Relaxed point defects in NbNa3Mg2O6 (Fddd)

Each is one defect in a periodic cell, named by the atoms that it adds and removes. Nearby atoms may have rearranged, and its site needn't be the most stable one. Unless it was free, the lattice is the bulk crystal's, which may come from another functional.

One Nb vacancy (Mg16Na24Nb7O48, net moment 1 μB), relaxed in r2SCAN:
95
Lattice="0 -4.4335 -9.2007 6.3636 -8.867 0 0 -22.1676 -9.2007" pbc="T T T"
Nb 3.99 -29.942 -16.098
O 3.96 -27.928 -16.042
O 0.666 -23.536 -15.796
O 0.764 -24.918 -15.322
Mg 2.252 -27.912 -14.701
O 5.368 -30.04 -14.616
Mg 5.491 -32.041 -14.453
Na 5.574 -27.713 -14.431
Na 2.362 -23.186 -14.368
Na 4.08 -25.515 -13.07
Na 0.798 -21.032 -13.092
O 3.756 -27.831 -12.969
Mg 3.991 -21.041 -12.992
O 3.799 -18.948 -12.954
Mg 0.821 -16.637 -12.96
O 4.185 -23.161 -12.919
O 1.023 -18.689 -12.936
O 0.584 -14.574 -12.945
O 0.59 -23.385 -12.847
O 5.514 -30.108 -11.496
Na 5.602 -27.736 -11.457
O 2.397 -25.643 -11.511
O 5.598 -25.295 -11.463
Nb 5.592 -23.278 -11.481
O 5.601 -21.266 -11.511
O 2.436 -20.829 -11.526
Nb 2.405 -18.847 -11.476
Na 5.583 -18.834 -11.51
O 2.387 -16.819 -11.482
Na 2.39 -14.419 -11.495
Na 2.41 -23.225 -11.423
O 3.772 -27.54 -10.067
O 3.812 -18.675 -10.066
O 1.021 -10.1 -10.07
Mg 4.01 -25.477 -9.977
O 4.235 -23.428 -10.018
O 0.608 -23.129 -10.011
O 1.041 -18.966 -10.023
Mg 3.998 -16.622 -9.994
O 4.168 -14.547 -10.028
O 0.612 -14.257 -10.041
Mg 0.809 -12.182 -10.005
Na 4.044 -21.06 -9.887
Na 3.925 -12.186 -9.858
Mg 0.911 -21.04 -9.782
Na 0.825 -16.641 -9.814
Na 0.815 -7.724 -9.773
Na 5.636 -27.804 -8.461
O 2.377 -20.876 -8.482
Na 5.57 -18.858 -8.542
Na 2.422 -14.408 -8.526
O 5.686 -12.372 -8.515
Mg 5.592 -23.273 -8.382
Na 2.361 -23.151 -8.437
O 5.819 -21.21 -8.352
Mg 2.507 -18.926 -8.406
Mg 2.409 -9.987 -8.379
O 5.394 -25.357 -8.31
O 2.585 -16.828 -8.297
O 5.331 -16.507 -8.33
O 2.192 -12.038 -8.346
O 2.642 -7.931 -8.343
Mg 5.739 -14.386 -8.211
Na 3.964 -21.084 -6.974
Nb 3.99 -16.621 -6.88
O 3.984 -14.625 -6.853
O 0.807 -14.205 -6.89
Nb 0.818 -12.2 -6.887
Na 4.09 -12.188 -6.899
O 0.802 -10.196 -6.895
O 3.994 -9.776 -6.864
Na 0.79 -7.881 -6.894
O 3.962 -18.677 -6.838
Na 0.812 -16.567 -6.848
O 0.818 -5.673 -6.84
O 5.77 -20.932 -5.447
Mg 5.543 -18.869 -5.395
O 5.339 -16.811 -5.422
O 2.594 -16.473 -5.416
Mg 2.421 -14.405 -5.374
O 2.203 -12.335 -5.444
O 2.618 -7.707 -5.415
Na 5.634 -14.342 -5.28
O 5.9 -11.909 -5.342
Na 2.387 -9.999 -5.229
Na 0.781 -7.773 -3.969
Na 3.955 -12.162 -3.884
Mg 3.959 -7.759 -3.787
O 1.065 -5.244 -3.816
O 4.178 -9.83 -3.715
Mg 0.685 -3.249 -3.552
O 2.365 -7.512 -2.323
Nb 2.413 -5.511 -2.305
O 5.549 -11.975 -2.237
Nb 5.569 -9.891 -2.178
